Relaxed point defects in Ba4Ag3Si20 (R3c)

Each is one defect in a periodic cell, named by the atoms that it adds and removes. Nearby atoms may have rearranged, and its site needn't be the most stable one. Unless it was free, the lattice is the bulk crystal's, which may come from another functional.

One Ba vacancy (Ag6Ba7Si40), relaxed in r2SCAN:
53
Lattice="7.4331 4.2915 6.0298 -7.4331 4.2915 6.0298 0 -8.583 6.0298" pbc="T T T"
Si 0 0 3.267
Si 1.752 -3.192 4.528
Si -3.64 0.078 4.528
Si 1.888 3.113 4.528
Si 0.864 -5.437 4.877
Si -5.141 1.97 4.877
Si 4.277 3.467 4.877
Si 0 0 5.637
Si 1.303 -1.837 6.442
Si -2.242 -0.21 6.442
Si 0.939 2.047 6.442
Si 0.044 -5.388 7.111
Si -4.688 2.656 7.111
Si 4.645 2.732 7.111
Ag -2.308 -6.247 7.208
Ag 6.564 1.125 7.208
Ag -4.256 5.122 7.208
Ba 3.609 -4.33 7.514
Ba -5.554 -0.96 7.514
Ba 1.945 5.29 7.514
Si -0.042 -3.178 7.858
Si -2.296 -2.338 7.896
Si 3.172 -0.819 7.896
Si -2.731 1.626 7.858
Si 2.773 1.552 7.858
Si -0.877 3.157 7.896
Si 1.324 -6.726 8.612
Si -6.486 2.216 8.612
Si 5.163 4.509 8.612
Ba 0 0 9.117
Si -5.193 -4.503 9.498
Si 6.496 -2.246 9.498
Si -1.303 6.749 9.498
Ag 0.877 -3.185 10.217
Si -2.78 -1.662 10.155
Si 2.829 -1.577 10.155
Ag -3.197 0.834 10.217
Ag 2.32 2.352 10.217
Si -0.049 3.239 10.155
Ba -1.886 -5.269 10.539
Ba 5.506 1.002 10.539
Ba -3.62 4.268 10.539
Si 4.691 -2.769 10.91
Si -4.744 -2.678 10.91
Si 0.052 5.447 10.91
Si -0.941 -2.098 11.668
Si 2.287 0.234 11.668
Si -1.346 1.864 11.668
Si 0 0 12.423
Si -1.766 -3.187 13.609
Si 3.643 0.064 13.609
Si -1.877 3.123 13.609
Si 0 0 14.782

One Ag vacancy (Ag5Ba8Si40), relaxed in r2SCAN:
53
Lattice="7.4331 4.2915 6.0298 -7.4331 4.2915 6.0298 0 -8.583 6.0298" pbc="T T T"
Ba -0.077 0.062 0.11
Si 1.321 1.868 2.624
Si -0.005 -0.031 3.366
Si 1.774 -3.191 4.54
Si 1.86 3.142 4.549
Si -3.676 0.054 4.58
Si 0.86 -5.417 4.874
Si -5.139 1.985 4.873
Si -0.012 0.012 5.703
Si 1.29 -1.847 6.457
Si -2.26 -0.184 6.477
Si 0.92 2.074 6.466
Si 0.095 -5.347 7.125
Si -4.682 2.654 7.127
Si 4.599 2.689 7.114
Ag 6.557 1.115 7.197
Ag -4.261 5.131 7.224
Ba 3.645 -4.317 7.527
Ba -5.57 -0.971 7.516
Si -3.815 -4.15 7.575
Si 5.544 -1.145 7.55
Si -0.066 -3.171 7.875
Si -2.322 -2.318 7.905
Si 3.153 -0.835 7.886
Si 2.743 1.529 7.867
Si -2.722 1.661 7.883
Si -0.857 3.178 7.873
Si -6.495 2.186 8.631
Si 5.137 4.358 8.729
Ba -0.01 -0.002 9.128
Si -5.192 -4.475 9.483
Si 6.46 -2.237 9.472
Si -1.303 6.738 9.472
Si -0.046 3.229 10.138
Ag 0.872 -3.172 10.219
Si -2.765 -1.65 10.166
Si 2.822 -1.572 10.151
Ag -3.192 0.839 10.226
Ag 2.308 2.341 10.217
Ba -1.821 -5.335 10.259
Ba 5.507 1.052 10.503
Ba -3.613 4.259 10.526
Si 4.252 -5.106 10.885
Si 4.657 -2.758 10.895
Si -4.721 -2.658 10.913
Si 0.056 5.426 10.888
Si -0.932 -2.109 11.66
Si 2.301 0.24 11.668
Si -1.34 1.868 11.653
Si 0.002 -0.003 12.398
Ba 2.169 -3.134 13.433
Si -1.78 -3.19 13.58
Si -0.008 0.001 14.741

One Si vacancy (Ag6Ba8Si39), relaxed in r2SCAN:
53
Lattice="7.4331 4.2915 6.0298 -7.4331 4.2915 6.0298 0 -8.583 6.0298" pbc="T T T"
Ba 0.012 0.01 0.059
Si -2.264 0.242 2.602
Si 0.027 0.003 3.326
Ag 1.746 -3.253 4.533
Si -3.632 0.058 4.528
Si 1.884 3.14 4.528
Si 4.262 3.444 4.852
Si 0.054 -0.011 5.693
Si -2.224 -0.176 6.45
Si 0.954 2.062 6.448
Si 1.454 -1.756 6.529
Si 0.058 -5.344 7.087
Si -4.656 2.665 7.077
Si 4.623 2.735 7.121
Ag -2.307 -6.229 7.208
Ba -5.589 -0.938 7.535
Ba 1.945 5.297 7.476
Si -3.745 -4.211 7.554
Si 5.575 -1.124 7.616
Si -0.015 -3.116 7.809
Si -2.279 -2.298 7.888
Si -2.733 1.645 7.875
Si 2.767 1.587 7.893
Si -0.891 3.165 7.869
Si 3.171 -0.764 7.963
Si -6.464 2.241 8.545
Si 1.348 -6.688 8.626
Ba -0.069 0.04 9.15
Si -1.324 6.735 9.47
Si -2.776 -1.643 10.143
Si -0.029 3.244 10.128
Ag 0.862 -3.166 10.19
Si 2.812 -1.556 10.186
Ag 2.324 2.356 10.242
Ba -3.643 4.051 10.436
Ba -1.877 -5.279 10.536
Ba 5.537 1.027 10.517
Si 4.656 -2.775 10.891
Si -4.708 -2.705 10.866
Si -6.587 -1.267 10.867
Si 0.07 5.434 10.864
Si 2.321 6.248 10.854
Si -0.958 -2.076 11.642
Si 2.311 0.252 11.669
Si -1.22 1.953 11.749
Si 0.028 0.015 12.397
Ag -4.242 -3.433 13.224
Ag -0.872 5.422 13.202
Ba -3.736 -0.012 13.395
Si -1.778 -3.179 13.577
Si 0 -0.03 14.729
Si 2.262 -0.248 15.465
Si -0.935 2.012 15.531
